Relaxed point defects in Ti2CH (R-3m)

Each is one defect in a periodic cell, named by the atoms that it adds and removes. Nearby atoms may have rearranged, and its site needn't be the most stable one. Unless it was free, the lattice is the bulk crystal's, which may come from another functional.

One H vacancy (C18H17Ti36, net moment 0.3 μB), relaxed in r2SCAN:
71
Lattice="1.5472 -4.4664 -9.5813 -7.736 -4.4664 -9.5813 -1.5472 -0.8933 -19.1625" pbc="T T T"
Ti -7.737 -8.044 -32.421
H -6.188 -7.144 -31.139
Ti -4.639 -6.252 -29.851
Ti -7.735 -6.25 -29.85
C -7.735 -8.039 -28.751
C -6.188 -5.359 -28.741
Ti -6.187 -7.149 -27.636
H -7.736 -6.255 -26.346
H -4.639 -6.258 -26.348
Ti -6.191 -5.36 -25.061
Ti -3.093 -5.362 -25.061
C -6.193 -7.145 -23.954
C -4.643 -4.467 -23.956
C -7.737 -4.467 -23.947
C -1.548 -4.467 -23.946
Ti -7.741 -6.251 -22.839
Ti -4.644 -6.254 -22.846
Ti -6.188 -3.573 -22.846
Ti -3.098 -3.572 -22.847
H -6.186 -5.361 -21.558
H -3.097 -5.359 -21.558
H -4.641 -2.679 -21.557
H -1.549 -2.676 -21.558
Ti -6.186 -7.147 -20.269
Ti -7.739 -4.468 -20.278
Ti -4.64 -4.465 -20.269
Ti -1.543 -4.468 -20.276
Ti -3.094 -1.786 -20.267
C -7.735 -6.252 -19.17
C -4.641 -6.252 -19.16
C -6.191 -3.574 -19.166
C -3.09 -3.574 -19.161
C -1.546 -0.893 -19.157
Ti -6.19 -5.357 -18.055
Ti -3.092 -5.359 -18.055
Ti -4.642 -2.68 -18.052
Ti -1.545 -2.682 -18.052
H -6.191 -7.145 -16.765
H -7.733 -4.465 -16.772
H -4.644 -4.462 -16.767
H -1.547 -4.464 -16.769
H -3.098 -1.788 -16.763
Ti -4.644 -6.255 -15.48
Ti -6.188 -3.573 -15.483
Ti -3.096 -3.571 -15.48
Ti -0.003 -3.571 -15.482
Ti -1.549 -0.894 -15.473
C -6.19 -5.364 -14.373
C -3.096 -5.36 -14.375
C -4.639 -2.679 -14.368
C -1.548 -2.681 -14.364
Ti -7.737 -4.467 -13.267
Ti -4.644 -4.467 -13.265
Ti -1.548 -4.47 -13.266
Ti -3.091 -1.785 -13.256
H -6.19 -3.574 -11.977
H -3.095 -3.576 -11.976
H 0.002 -3.577 -11.977
Ti -4.642 -2.68 -10.688
Ti -1.546 -2.675 -10.695
C -1.546 -4.462 -9.58
C -3.093 -1.786 -9.588
Ti -6.188 -3.572 -8.471
Ti -3.092 -3.571 -8.473
Ti 0 -3.57 -8.471
Ti -1.546 -0.892 -8.48
H -4.642 -2.68 -7.186
H -1.545 -2.681 -7.188
Ti -3.096 -1.787 -5.901
Ti 0 -1.79 -5.901
C -1.548 -0.894 -4.796
